Relaxed point defects in In2GeCdN4 (I-4)

Each is one defect in a periodic cell, named by the atoms that it adds and removes. Nearby atoms may have rearranged, and its site needn't be the most stable one. Unless it was free, the lattice is the bulk crystal's, which may come from another functional.

N in place of one Cd atom (Cd7Ge8In16N33, charge +4, atomic moments summing to 0.7 μB), loosely relaxed in r2SCAN+rVV10:
64
Lattice="-9.6413 0 0 0 -9.6413 0 -4.8206 -4.8206 9.7748" pbc="T T T"
In -4.809 -4.831 0.015
Ge -7.255 -2.434 0.038
Ge -2.404 -2.415 0.013
In -0.102 -4.832 0.091
N -1.473 -8.483 0.916
N -6.126 -8.363 1.045
N -3.426 -6.128 1.055
N -6.24 -3.628 1.097
N -1.381 -3.511 1.15
N -8.27 -1.266 1.121
N -3.448 -1.282 1.092
N -8.832 -6.382 1.888
In -2.431 -9.633 2.448
In -7.315 -9.489 2.388
Cd -4.803 -7.212 2.416
In -2.337 -4.914 2.412
Cd -4.839 -2.425 2.441
In -7.227 -4.797 2.529
Cd -9.635 -2.391 2.466
N -9.378 -6.895 2.949
N -8.817 -8.052 3.54
N -10.427 -6.205 3.628
N -6.025 -10.58 3.707
N -3.612 -3.854 3.747
N -10.765 -10.634 3.779
N -3.703 -8.579 3.763
N -5.921 -5.871 3.78
N -8.501 -3.743 3.829
Ge -4.842 -9.62 4.828
In -2.411 -2.418 4.83
In -7.204 -11.973 4.85
Ge -9.796 -9.557 4.911
In -2.431 -7.29 4.883
Ge -9.512 -4.816 4.937
Ge -4.787 -4.822 4.862
In -7.152 -7.148 4.955
N -3.787 -10.767 5.889
N -8.594 -10.628 5.869
N -5.875 -8.522 5.95
N -3.76 -5.98 5.945
N -10.692 -3.745 5.902
N -5.846 -3.671 5.91
N -10.744 -8.478 6.046
N -8.562 -5.962 6.03
In -9.609 -12.017 7.197
In -4.813 -12.027 7.269
Cd -12.142 -9.655 7.339
Cd -7.224 -9.617 7.344
In -4.801 -7.279 7.346
Cd -12.018 -4.897 7.284
Cd -7.147 -4.798 7.335
In -9.634 -7.241 7.377
N -13.193 -13.102 8.641
N -8.388 -13.076 8.597
N -10.918 -11.003 8.634
N -6.055 -11.017 8.683
N -8.354 -8.288 8.717
N -10.947 -6.221 8.719
N -6.083 -6.212 8.684
N -13.222 -8.355 8.786
Ge -11.847 -12.29 9.531
Ge -7.275 -12.027 9.674
In -14.418 -4.871 9.745
In -9.59 -4.868 9.728

N in place of one Ge atom (Cd8Ge7In16N33, charge +1), loosely relaxed in r2SCAN+rVV10:
64
Lattice="-9.6413 0 0 0 -9.6413 0 -4.8206 -4.8206 9.7748" pbc="T T T"
In -4.825 -4.821 0.034
N -1.353 -8.345 1.048
N -8.295 -1.296 1.041
N -6.246 -8.39 1.11
N -8.306 -6.132 1.111
N -3.452 -6.111 1.098
N -6.199 -3.532 1.098
N -1.345 -3.506 1.113
N -3.41 -1.253 1.111
Cd -4.837 -7.253 2.439
In -7.244 -4.824 2.447
In -2.406 -4.818 2.446
Cd -4.817 -2.393 2.442
In -7.325 -9.679 2.468
In -2.329 -9.607 2.467
Cd -9.641 -7.29 2.484
Cd -9.645 -2.353 2.483
N -5.972 -10.667 3.784
N -3.678 -8.617 3.784
N -10.759 -5.876 3.792
N -5.977 -5.895 3.807
N -8.529 -3.767 3.794
N -3.669 -3.749 3.809
N -10.551 -10.481 3.984
N -8.737 -8.802 3.987
In -7.29 -11.996 4.847
In -12.003 -7.285 4.843
In -12.002 -11.999 4.911
N -9.654 -9.633 4.869
Ge -4.827 -9.64 4.865
In -7.288 -7.281 4.911
Ge -9.647 -4.82 4.877
Ge -4.827 -4.819 4.872
N -8.804 -10.551 5.773
N -10.483 -8.741 5.766
N -3.752 -5.973 5.941
N -5.899 -3.669 5.942
N -3.773 -10.753 5.954
N -5.879 -8.529 5.956
N -8.622 -5.963 5.965
N -10.67 -3.68 5.965
In -9.68 -11.965 7.279
In -4.828 -12.044 7.301
Cd -12 -9.648 7.269
Cd -7.294 -9.647 7.268
In -9.604 -7.32 7.278
In -4.821 -7.241 7.302
Cd -12.036 -4.834 7.312
Cd -7.255 -4.812 7.314
N -13.178 -13.091 8.649
N -8.395 -13.047 8.641
N -6.134 -10.984 8.639
N -13.155 -8.307 8.636
N -10.89 -6.242 8.636
N -10.936 -10.993 8.705
N -8.351 -8.296 8.705
N -6.111 -6.196 8.652
Ge -12.049 -7.248 9.747
In -4.825 -4.82 9.721
Ge -12.074 -12.058 9.77
Ge -7.244 -12.035 9.75
In -4.827 -9.641 9.765
Ge -7.222 -7.223 9.772
In -9.648 -4.821 9.764

N in place of one In atom (Cd8Ge8In15N33, charge +2, atomic moments summing to 1.4 μB), loosely relaxed in r2SCAN+rVV10:
64
Lattice="-9.6413 0 0 0 -9.6413 0 -4.8206 -4.8206 9.7748" pbc="T T T"
In -0.026 -9.63 0.001
In -4.922 -4.829 0.02
In -4.759 -0.015 0.015
Ge -7.291 -2.45 0.073
Ge -2.369 -2.37 0.078
N -3.507 -6.126 1.041
N -6.176 -8.364 1.057
N -1.397 -8.352 1.069
N -8.275 -6.121 1.069
N -1.317 -3.522 1.123
N -8.34 -1.297 1.129
N -6.237 -3.551 1.154
N -3.437 -1.277 1.153
In -7.197 -9.664 2.405
Cd -9.658 -7.238 2.407
Cd -4.825 -7.246 2.438
In -2.492 -4.798 2.365
In -2.407 -9.597 2.468
In -7.283 -4.861 2.472
Cd -9.643 -2.436 2.55
Cd -4.842 -2.411 2.463
N -10.849 -5.859 3.686
N -5.961 -10.684 3.837
N -8.486 -8.592 3.764
N -3.689 -8.586 3.844
N -5.974 -5.877 3.824
N -3.717 -3.787 3.815
N -10.792 -10.63 3.87
N -8.523 -3.86 3.909
Ge -9.542 -9.676 4.844
In -7.12 -7.346 4.841
In -2.489 -7.117 4.85
Ge -9.817 -4.844 4.833
In -7.235 -12.063 4.926
In -2.445 -12.059 4.907
Ge -4.807 -9.654 4.917
Ge -4.854 -4.808 4.911
N -10.425 -8.093 5.922
N -8.607 -10.764 6.003
N -3.728 -10.733 6.021
N -5.843 -8.548 6.026
N -8.931 -6.241 6.002
N -3.824 -5.925 6.008
N -10.732 -3.718 5.988
N -5.923 -3.731 6.022
N -9.345 -7.45 6.387
In -9.658 -12.078 7.327
In -4.83 -12.055 7.337
Cd -11.966 -9.543 7.306
Cd -7.31 -4.957 7.295
Cd -7.294 -9.581 7.355
In -4.823 -7.237 7.361
Cd -12.043 -4.881 7.359
N -8.353 -13.142 8.63
N -10.946 -11.004 8.638
N -13.185 -13.122 8.677
N -6.123 -11.003 8.668
N -13.164 -8.291 8.683
N -6.121 -6.192 8.689
N -11.021 -6.118 8.844
N -8.264 -8.39 8.905
Ge -12.061 -12.06 9.746
Ge -7.252 -12.058 9.733
In -4.83 -9.664 9.764

N in place of one In atom (Cd8Ge8In15N33, charge +4, atomic moments summing to 1.4 μB), loosely relaxed in r2SCAN+rVV10:
64
Lattice="-9.6413 0 0 0 -9.6413 0 -4.8206 -4.8206 9.7748" pbc="T T T"
In -9.643 -9.62 0.018
In -0.021 -4.856 0.018
In -4.898 -4.811 0.011
In -4.764 -0.025 0.011
Ge -7.279 -2.456 0.073
Ge -2.385 -2.382 0.073
N -6.168 -8.37 1.056
N -1.388 -8.346 1.076
N -8.274 -6.13 1.077
N -3.498 -6.112 1.053
N -1.359 -3.56 1.121
N -6.213 -3.546 1.143
N -8.307 -1.28 1.12
N -3.451 -1.292 1.143
In -7.167 -9.667 2.392
In -2.41 -9.609 2.434
Cd -9.652 -7.242 2.398
Cd -4.832 -7.243 2.403
In -7.251 -4.868 2.436
In -2.497 -4.818 2.392
Cd -9.654 -2.42 2.436
Cd -4.83 -2.421 2.465
N -10.794 -10.663 3.833
N -5.951 -10.682 3.827
N -8.491 -8.58 3.783
N -3.689 -8.609 3.822
N -10.81 -5.901 3.783
N -5.969 -5.871 3.82
N -8.506 -3.812 3.835
N -3.707 -3.799 3.826
Ge -9.451 -9.823 4.725
Ge -9.854 -4.654 4.722
In -7.033 -7.393 4.785
In -2.628 -7.082 4.787
In -2.465 -12.048 4.899
Ge -4.803 -9.672 4.914
Ge -4.86 -4.804 4.913
In -7.197 -2.429 4.903
N -8.581 -10.785 5.997
N -3.744 -10.761 6.009
N -5.82 -8.563 6.03
N -3.844 -5.916 6.03
N -10.723 -3.693 5.992
N -5.919 -3.719 6.011
N -10.42 -8.131 6.128
N -8.87 -6.338 6.134
N -9.645 -7.237 6.27
In -9.649 -12.065 7.346
In -4.831 -12.061 7.349
Cd -12.125 -9.667 7.436
Cd -7.258 -9.608 7.356
In -4.829 -7.242 7.381
Cd -12.046 -4.87 7.354
Cd -7.172 -4.829 7.433
N -13.172 -13.121 8.672
N -8.367 -13.118 8.663
N -10.926 -11.014 8.666
N -6.128 -11 8.672
N -13.195 -8.284 8.721
N -6.096 -6.203 8.727
N -8.296 -8.341 8.813
N -11.013 -6.133 8.817
Ge -12.053 -12.067 9.759
Ge -7.251 -12.05 9.757

N in place of one In atom (Cd8Ge8In15N33, charge -2), loosely relaxed in r2SCAN+rVV10:
64
Lattice="-9.6413 0 0 0 -9.6413 0 -4.8206 -4.8206 9.7748" pbc="T T T"
In -9.631 -9.64 0.006
In -9.648 -4.841 0.018
Ge -2.412 -2.444 0.019
Ge -7.243 -2.406 0.053
N -6.149 -8.359 1.046
N -3.506 -6.105 1.036
N -1.384 -8.359 1.087
N -8.266 -6.131 1.084
N -1.326 -3.536 1.149
N -6.224 -3.565 1.154
N -8.346 -1.313 1.153
N -3.409 -1.301 1.151
In -7.159 -9.687 2.378
Cd -9.647 -7.242 2.43
Cd -4.836 -7.228 2.418
In -2.481 -4.814 2.394
In -2.394 -9.637 2.468
In -7.239 -4.867 2.465
Cd -9.66 -2.413 2.544
Cd -4.818 -2.431 2.452
N -8.436 -8.625 3.7
N -10.828 -5.863 3.738
N -5.94 -10.712 3.833
N -3.72 -8.619 3.806
N -10.772 -10.614 3.913
N -5.972 -5.899 3.857
N -8.492 -3.836 3.872
N -3.711 -3.794 3.852
In -2.518 -7.159 4.826
Ge -9.733 -4.828 4.842
In -12.061 -12.057 4.94
In -7.227 -12.061 4.932
Ge -4.811 -9.671 4.919
Ge -9.505 -9.609 4.86
In -7.195 -7.342 4.896
Ge -4.855 -4.83 4.938
N -10.426 -8.204 5.923
N -8.919 -6.354 5.892
N -8.584 -10.75 6.012
N -3.73 -10.733 6.046
N -5.839 -8.555 6.018
N -3.804 -5.943 6.02
N -10.691 -3.722 5.992
N -5.94 -3.758 6.052
N -10.023 -6.979 6.337
In -9.648 -12.057 7.349
Cd -11.937 -9.464 7.305
Cd -7.369 -5.01 7.331
In -4.821 -12.074 7.354
Cd -7.281 -9.569 7.419
In -4.827 -7.245 7.38
Cd -11.951 -4.966 7.395
N -10.934 -10.962 8.647
N -8.366 -13.151 8.66
N -13.151 -13.118 8.672
N -6.111 -11.029 8.694
N -13.184 -8.294 8.721
N -8.35 -8.204 8.706
N -6.102 -6.184 8.712
N -10.937 -6.251 8.797
Ge -12.032 -12.052 9.747
In -9.652 -9.52 9.692
In -9.625 -4.94 9.743
Ge -7.259 -12.072 9.757

N in place of one In atom (Cd8Ge8In15N33, charge +3, atomic moments summing to 0.7 μB), loosely relaxed in r2SCAN+rVV10:
64
Lattice="-9.6413 0 0 0 -9.6413 0 -4.8206 -4.8206 9.7748" pbc="T T T"
In -9.636 -9.638 0.015
In -0.041 -4.861 0.011
Ge -2.453 -2.435 0.009
In -4.753 -0.059 0.012
Ge -7.262 -2.464 0.071
N -3.5 -6.124 1.049
N -6.157 -8.375 1.058
N -1.378 -8.353 1.072
N -8.275 -6.135 1.071
N -6.21 -3.563 1.145
N -1.368 -3.555 1.112
N -8.298 -1.292 1.127
N -3.431 -1.299 1.155
In -7.153 -9.675 2.388
In -2.406 -9.614 2.432
Cd -9.652 -7.242 2.401
Cd -4.826 -7.242 2.401
In -7.245 -4.877 2.434
In -2.495 -4.819 2.373
Cd -9.661 -2.444 2.419
Cd -4.824 -2.43 2.454
N -10.801 -10.678 3.836
N -5.944 -10.689 3.832
N -8.497 -8.596 3.782
N -3.681 -8.616 3.833
N -10.805 -5.885 3.769
N -5.978 -5.888 3.832
N -8.49 -3.809 3.84
N -3.711 -3.815 3.826
Ge -9.431 -9.873 4.701
Ge -9.828 -4.669 4.732
In -7.056 -7.4 4.818
In -2.608 -7.08 4.784
Ge -4.8 -9.676 4.926
Ge -4.862 -4.819 4.919
In -7.182 -2.437 4.922
In -2.467 -2.427 4.906
N -8.57 -10.785 6.007
N -3.739 -10.77 6.016
N -5.826 -8.581 6.045
N -3.839 -5.925 6.033
N -10.718 -3.699 5.991
N -5.915 -3.739 6.023
N -8.866 -6.246 6.103
N -10.463 -7.987 6.196
N -9.647 -7.142 6.282
In -9.641 -12.075 7.351
In -4.838 -12.068 7.36
Cd -12.109 -9.677 7.443
Cd -7.325 -9.532 7.422
In -4.829 -7.253 7.389
Cd -12.035 -4.884 7.361
Cd -7.19 -4.878 7.43
N -13.161 -13.121 8.676
N -8.364 -13.14 8.663
N -10.9 -11.009 8.678
N -6.14 -11.01 8.66
N -13.188 -8.295 8.726
N -8.439 -8.179 8.706
N -6.088 -6.217 8.737
N -11.011 -6.136 8.825
In -9.652 -9.568 9.724
Ge -12.037 -12.067 9.759
Ge -7.25 -12.057 9.752

N in place of one In atom (Cd8Ge8In15N33, charge +1, atomic moments summing to 0.7 μB), loosely relaxed in r2SCAN+rVV10:
64
Lattice="-9.6413 0 0 0 -9.6413 0 -4.8206 -4.8206 9.7748" pbc="T T T"
In -0.011 -9.631 0.013
In -4.936 -4.787 0.027
In -0.017 -4.833 0.001
Ge -7.223 -2.398 0.02
Ge -2.395 -2.352 0.086
N -3.516 -6.11 1.035
N -6.165 -8.355 1.056
N -1.398 -8.343 1.073
N -8.287 -6.116 1.083
N -1.349 -3.527 1.121
N -8.334 -1.312 1.123
N -6.258 -3.543 1.175
N -3.451 -1.255 1.165
In -7.185 -9.677 2.378
Cd -9.658 -7.243 2.42
Cd -4.828 -7.243 2.43
In -2.502 -4.802 2.379
In -2.417 -9.588 2.469
In -7.289 -4.852 2.481
Cd -9.644 -2.427 2.522
Cd -4.845 -2.409 2.462
N -8.47 -8.62 3.738
N -10.855 -5.858 3.7
N -5.957 -10.679 3.844
N -5.97 -5.872 3.83
N -3.722 -3.783 3.828
N -10.8 -10.634 3.868
N -3.684 -8.569 3.862
N -8.545 -3.854 3.915
Ge -9.54 -9.683 4.832
In -7.114 -7.359 4.819
In -7.239 -12.06 4.927
In -2.449 -12.056 4.92
Ge -4.808 -9.646 4.924
In -2.485 -7.109 4.889
Ge -9.837 -4.828 4.853
Ge -4.854 -4.808 4.926
N -10.356 -8.088 5.858
N -8.611 -10.767 6.003
N -3.736 -10.733 6.028
N -5.844 -8.54 6.032
N -8.918 -6.23 5.983
N -3.819 -5.908 6.033
N -10.753 -3.711 6.008
N -5.929 -3.724 6.027
N -9.258 -7.476 6.225
In -9.669 -12.073 7.342
Cd -7.32 -4.95 7.311
In -4.832 -12.061 7.353
Cd -12.019 -9.552 7.359
Cd -7.309 -9.568 7.366
In -4.825 -7.225 7.376
Cd -11.974 -4.955 7.438
N -8.375 -13.148 8.646
N -13.176 -13.118 8.678
N -10.949 -10.99 8.655
N -6.141 -10.994 8.671
N -13.183 -8.276 8.708
N -10.85 -6.327 8.719
N -6.126 -6.178 8.702
N -8.303 -8.339 8.888
Ge -7.269 -12.061 9.737
In -9.656 -4.909 9.724
Ge -12.064 -12.058 9.761

N in place of one In atom (Cd8Ge8In15N33, charge -1, atomic moments summing to 0.7 μB), loosely relaxed in r2SCAN+rVV10:
64
Lattice="-9.6413 0 0 0 -9.6413 0 -4.8206 -4.8206 9.7748" pbc="T T T"
In -9.632 -9.642 0.007
In -0.01 -4.84 0.017
Ge -2.418 -2.441 0.017
Ge -7.242 -2.407 0.052
N -6.15 -8.356 1.049
N -3.507 -6.11 1.041
N -1.382 -8.357 1.086
N -8.268 -6.13 1.082
N -1.329 -3.534 1.144
N -6.226 -3.566 1.156
N -8.344 -1.315 1.155
N -3.408 -1.295 1.154
In -7.163 -9.682 2.377
Cd -9.643 -7.244 2.432
Cd -4.837 -7.233 2.425
In -2.483 -4.811 2.389
Cd -4.818 -2.43 2.448
In -2.388 -9.635 2.469
In -7.238 -4.872 2.465
Cd -9.663 -2.41 2.543
N -8.436 -8.625 3.707
N -10.835 -5.862 3.729
N -5.937 -10.709 3.832
N -3.705 -8.612 3.815
N -10.772 -10.614 3.918
N -5.975 -5.903 3.861
N -8.495 -3.839 3.87
N -3.71 -3.793 3.85
In -2.505 -7.158 4.838
Ge -9.739 -4.832 4.837
In -12.059 -12.058 4.938
In -7.223 -12.064 4.929
Ge -4.807 -9.668 4.921
Ge -9.506 -9.605 4.868
In -7.2 -7.341 4.907
Ge -4.853 -4.832 4.935
N -10.431 -8.205 5.93
N -8.92 -6.335 5.886
N -8.575 -10.76 6.002
N -3.727 -10.738 6.042
N -5.837 -8.559 6.021
N -3.802 -5.944 6.019
N -5.935 -3.757 6.047
N -10.691 -3.724 5.989
N -10.026 -6.969 6.329
In -9.644 -12.059 7.343
Cd -11.938 -9.47 7.31
Cd -7.369 -5.007 7.326
In -4.821 -12.072 7.355
Cd -7.294 -9.564 7.417
In -4.825 -7.246 7.379
Cd -11.947 -4.97 7.397
N -10.93 -10.968 8.646
N -8.365 -13.152 8.659
N -13.152 -13.122 8.671
N -6.115 -11.025 8.689
N -13.183 -8.295 8.721
N -8.367 -8.202 8.707
N -6.103 -6.187 8.709
N -10.926 -6.256 8.797
Ge -12.034 -12.052 9.745
In -9.656 -9.528 9.701
In -9.626 -4.935 9.745
Ge -7.259 -12.071 9.757

Cd in place of one N atom (Cd9Ge8In16N31, charge +3), loosely relaxed in r2SCAN+rVV10:
64
Lattice="-9.6413 0 0 0 -9.6413 0 -4.8206 -4.8206 9.7748" pbc="T T T"
In -4.824 -4.825 0.008
Ge -2.42 -2.416 0.005
In -4.836 -9.67 0.069
Ge -7.187 -2.378 0.059
N -1.44 -8.443 1.018
N -3.445 -6.132 1.045
N -8.205 -5.993 0.954
N -6.214 -8.345 1.091
N -6.151 -3.524 1.105
N -1.355 -3.55 1.066
N -3.454 -1.311 1.106
N -8.252 -1.245 1.146
Cd -9.815 -6.992 1.869
In -2.427 -9.673 2.444
Cd -4.783 -7.268 2.383
In -7.21 -4.817 2.411
In -2.408 -4.842 2.388
Cd -9.609 -2.465 2.401
In -7.315 -9.497 2.513
Cd -4.86 -2.361 2.469
N -5.808 -5.775 3.701
N -3.647 -3.771 3.732
N -10.824 -10.812 3.78
N -6.024 -10.62 3.819
N -3.706 -8.634 3.795
N -10.708 -5.982 3.766
N -8.494 -3.812 3.786
Cd -9.134 -7.747 4.248
Ge -4.801 -9.683 4.898
In -2.519 -7.23 4.863
Ge -9.622 -4.827 4.851
Ge -4.754 -4.742 4.856
In -2.451 -2.517 4.916
In -7.221 -2.442 4.855
Ge -9.908 -10.032 5.128
In -6.699 -7.004 5.091
N -10.658 -8.511 5.925
N -8.575 -6.081 5.875
N -8.599 -10.878 6.038
N -3.75 -10.806 5.976
N -3.795 -5.926 5.96
N -10.674 -3.773 5.959
N -5.859 -3.699 5.951
N -5.757 -8.569 6.083
In -4.825 -12.073 7.338
Cd -7.252 -9.647 7.342
Cd -7.205 -4.849 7.327
In -9.664 -12.192 7.386
Cd -12.088 -9.673 7.379
In -9.633 -7.227 7.408
In -4.731 -7.194 7.411
Cd -12.058 -4.845 7.357
N -8.37 -13.199 8.678
N -13.183 -13.107 8.688
N -10.884 -11.022 8.651
N -6.107 -11.032 8.674
N -8.354 -8.294 8.693
N -13.098 -8.232 8.701
N -10.916 -6.171 8.705
N -6.104 -6.208 8.685
Ge -12.029 -12.052 9.726
Ge -7.274 -12.087 9.708
In -4.831 -9.565 9.666
In -14.445 -4.859 9.768

Cd in place of one Ge atom (Cd9Ge7In16N32, charge -2), relaxed in r2SCAN+rVV10:
64
Lattice="-9.6413 0 0 0 -9.6413 0 -4.8206 -4.8206 9.7748" pbc="T T T"
In -9.644 -9.639 0.046
Ge -2.416 -7.235 0.008
In -0.001 -4.822 0.003
Ge -7.235 -2.4 0.01
In -4.822 -0.001 0.001
N -6.154 -8.338 1.046
N -1.392 -3.563 1.044
N -3.488 -1.3 1.05
N -1.389 -8.361 1.107
N -8.259 -6.085 1.051
N -3.465 -6.09 1.072
N -6.185 -3.546 1.075
N -8.258 -1.276 1.111
In -2.453 -9.672 2.434
In -7.187 -9.607 2.433
Cd -9.654 -7.203 2.426
Cd -4.828 -7.222 2.437
In -7.222 -4.843 2.433
In -2.423 -4.801 2.432
Cd -9.635 -2.452 2.417
Cd -4.815 -2.423 2.436
N -10.948 -10.896 3.628
N -8.333 -8.394 3.633
N -5.929 -10.695 3.79
N -3.71 -8.587 3.792
N -10.787 -5.84 3.786
N -5.925 -5.844 3.789
N -8.497 -3.803 3.785
N -3.715 -3.799 3.79
Cd -9.641 -9.65 4.884
Ge -4.825 -9.637 4.888
In -7.203 -7.197 4.885
In -2.441 -7.2 4.896
Ge -9.645 -4.817 4.881
Ge -4.823 -4.819 4.885
In -7.203 -2.441 4.892
In -2.447 -2.436 4.886
N -3.809 -10.781 5.988
N -5.842 -8.495 5.986
N -8.591 -5.922 5.983
N -3.801 -5.922 5.984
N -10.7 -3.712 5.98
N -5.845 -3.718 5.983
N -8.39 -10.944 6.147
N -10.888 -8.344 6.139
In -9.616 -12.093 7.338
In -4.845 -12.062 7.339
In -9.677 -7.189 7.335
In -4.802 -7.218 7.34
Cd -12.065 -4.828 7.34
Cd -7.223 -4.813 7.341
Cd -12.092 -9.647 7.355
Cd -7.195 -9.628 7.358
N -13.194 -13.101 8.698
N -8.346 -13.128 8.723
N -10.92 -11.024 8.664
N -6.08 -11.028 8.725
N -13.208 -8.253 8.728
N -8.369 -8.253 8.662
N -10.943 -6.155 8.725
N -6.092 -6.179 8.7
In -9.645 -9.637 9.729
Ge -12.047 -12.05 9.76
Ge -7.242 -7.228 9.76

Cd in place of one Ge atom (Cd9Ge7In16N32, charge -1, atomic moments summing to 0.8 μB), relaxed in r2SCAN+rVV10:
64
Lattice="-9.6413 0 0 0 -9.6413 0 -4.8206 -4.8206 9.7748" pbc="T T T"
In -9.645 -9.634 0.044
Ge -2.414 -7.237 0.008
In -9.642 -4.818 0.006
Ge -7.232 -2.4 0.009
N -6.16 -8.348 1.047
N -1.386 -8.358 1.108
N -8.257 -6.081 1.051
N -3.463 -6.092 1.07
N -6.185 -3.545 1.072
N -1.383 -3.543 1.068
N -8.261 -1.277 1.111
N -3.484 -1.301 1.057
In -2.464 -9.654 2.427
In -7.186 -9.611 2.438
Cd -9.651 -7.194 2.421
Cd -4.83 -7.222 2.429
In -7.22 -4.838 2.431
In -2.426 -4.81 2.432
Cd -9.624 -2.445 2.427
Cd -4.82 -2.426 2.436
N -8.345 -8.399 3.644
N -10.953 -10.882 3.653
N -5.931 -10.696 3.791
N -3.712 -8.587 3.792
N -10.784 -5.84 3.786
N -5.921 -5.84 3.783
N -8.497 -3.795 3.79
N -3.711 -3.797 3.787
Cd -9.626 -9.649 4.895
Ge -4.827 -9.638 4.886
In -7.194 -7.189 4.876
In -2.457 -7.182 4.875
Ge -9.645 -4.817 4.881
Ge -4.82 -4.819 4.884
In -7.185 -2.452 4.893
In -2.465 -2.454 4.907
N -3.808 -10.777 5.988
N -5.85 -8.498 5.98
N -8.589 -5.928 5.975
N -3.801 -5.924 5.987
N -10.698 -3.711 5.981
N -5.838 -3.723 5.991
N -8.398 -10.951 6.133
N -10.901 -8.354 6.122
In -9.618 -12.103 7.345
In -4.841 -12.063 7.344
In -9.659 -7.19 7.327
In -4.816 -7.216 7.336
Cd -12.068 -4.821 7.34
Cd -7.223 -4.818 7.34
Cd -12.102 -9.658 7.363
Cd -7.191 -9.63 7.354
N -13.193 -13.102 8.7
N -8.344 -13.131 8.722
N -10.92 -11.023 8.663
N -6.083 -11.019 8.723
N -13.203 -8.25 8.715
N -8.365 -8.258 8.662
N -10.939 -6.167 8.706
N -6.091 -6.179 8.703
In -9.646 -9.64 9.736
Ge -12.047 -12.05 9.761
Ge -7.241 -7.225 9.76
In -9.642 -4.825 9.773

Cd in place of one In atom (Cd9Ge8In15N32, charge -1), relaxed in r2SCAN+rVV10:
64
Lattice="-9.6413 0 0 0 -9.6413 0 -4.8206 -4.8206 9.7748" pbc="T T T"
Cd -9.64 -9.642 0.007
In -4.82 -9.64 0.001
Ge -2.424 -7.217 0.013
In -4.82 -4.82 0.001
In 0.001 -4.819 -0.001
Ge -7.216 -2.421 0.013
N -6.18 -8.343 1.081
N -1.42 -8.3 1.127
N -8.261 -6.093 1.081
N -3.474 -6.085 1.094
N -6.166 -3.555 1.094
N -1.379 -3.546 1.082
N -8.219 -1.341 1.128
N -3.46 -1.297 1.081
In -7.234 -9.642 2.421
In -2.404 -9.64 2.419
Cd -9.637 -7.237 2.423
Cd -4.817 -7.235 2.45
In -7.227 -4.819 2.444
In -2.412 -4.823 2.444
Cd -9.644 -2.407 2.424
Cd -4.821 -2.41 2.45
N -10.775 -10.687 3.795
N -5.95 -10.678 3.798
N -8.505 -8.596 3.795
N -3.686 -8.606 3.799
N -10.766 -5.864 3.798
N -5.948 -5.864 3.806
N -8.511 -3.778 3.799
N -3.689 -3.779 3.807
In -12.053 -12.049 4.895
Ge -9.641 -9.64 4.872
Ge -4.82 -9.64 4.883
In -7.229 -7.231 4.895
In -2.411 -7.231 4.881
Ge -9.641 -4.819 4.883
Ge -4.82 -4.819 4.894
In -7.228 -2.408 4.88
N -8.599 -10.767 5.963
N -3.783 -10.769 5.971
N -10.682 -8.514 5.963
N -5.857 -8.514 5.97
N -3.775 -5.952 5.975
N -8.598 -5.944 5.972
N -10.682 -3.695 5.971
N -5.866 -3.689 5.974
In -9.64 -12.051 7.323
In -4.818 -12.059 7.346
Cd -12.051 -9.645 7.323
Cd -7.227 -9.642 7.323
In -9.638 -7.234 7.324
In -4.821 -7.228 7.346
Cd -12.056 -4.825 7.349
Cd -7.221 -4.821 7.351
N -13.123 -13.044 8.644
N -6.154 -6.244 8.645
N -8.366 -13.085 8.687
N -10.899 -10.988 8.675
N -6.11 -11.002 8.688
N -13.166 -8.282 8.687
N -8.378 -8.299 8.675
N -10.91 -6.2 8.688
Ge -12.039 -12.036 9.751
Ge -7.245 -7.245 9.752

Ge in place of one N atom (Cd8Ge9In16N31, charge +1), loosely relaxed in r2SCAN+rVV10:
64
Lattice="-9.6413 0 0 0 -9.6413 0 -4.8206 -4.8206 9.7748" pbc="T T T"
In -0.06 -9.627 0.007
Ge -2.398 -7.226 0.05
In -9.626 -4.828 0.014
In -4.799 -4.837 0.021
Ge -2.397 -2.449 0.032
N -5.991 -8.312 0.86
N -8.357 -1.45 0.91
N -8.221 -6.099 1.081
N -3.452 -6.112 1.121
N -1.333 -3.554 1.107
N -6.163 -3.54 1.123
N -1.372 -8.367 1.157
N -3.436 -1.326 1.151
In -7.102 -9.75 1.822
Cd -9.561 -7.241 2.402
In -2.417 -9.659 2.506
Cd -4.859 -7.246 2.451
In -7.224 -4.822 2.467
In -2.386 -4.832 2.453
Cd -9.635 -2.395 2.477
Cd -4.888 -2.359 2.495
N -3.735 -8.601 3.816
N -10.719 -5.925 3.796
N -5.854 -5.772 3.787
N -8.522 -3.794 3.818
N -3.684 -3.728 3.755
N -10.841 -10.774 3.858
N -6.331 -10.346 3.913
Ge -7.959 -8.91 3.913
In -2.423 -7.239 4.889
Ge -9.65 -4.83 4.912
Ge -4.759 -4.756 4.88
In -2.457 -2.455 4.935
In -7.305 -12.066 4.951
Ge -9.74 -9.841 5.046
Ge -4.878 -9.546 4.956
In -7.012 -6.965 5.101
N -3.875 -10.8 5.923
N -5.842 -3.655 5.948
N -10.714 -8.538 5.978
N -3.759 -5.919 5.975
N -10.721 -3.73 5.994
N -8.605 -5.882 6.061
N -8.645 -10.892 6.156
N -5.787 -8.456 6.153
Cd -12.088 -9.72 7.258
In -9.61 -7.289 7.307
Cd -7.148 -4.788 7.342
In -9.674 -12.178 7.437
In -4.844 -12.042 7.362
Cd -7.225 -9.655 7.366
In -4.724 -7.179 7.431
Cd -12.043 -4.855 7.388
N -13.131 -8.383 8.646
N -13.187 -13.1 8.705
N -8.264 -13.12 8.705
N -10.919 -10.969 8.658
N -6.089 -11.015 8.74
N -8.355 -8.287 8.715
N -10.886 -6.245 8.683
N -6.118 -6.199 8.713
Ge -12.028 -12.017 9.723
Ge -12.013 -7.354 9.699
In -9.481 -4.913 9.677
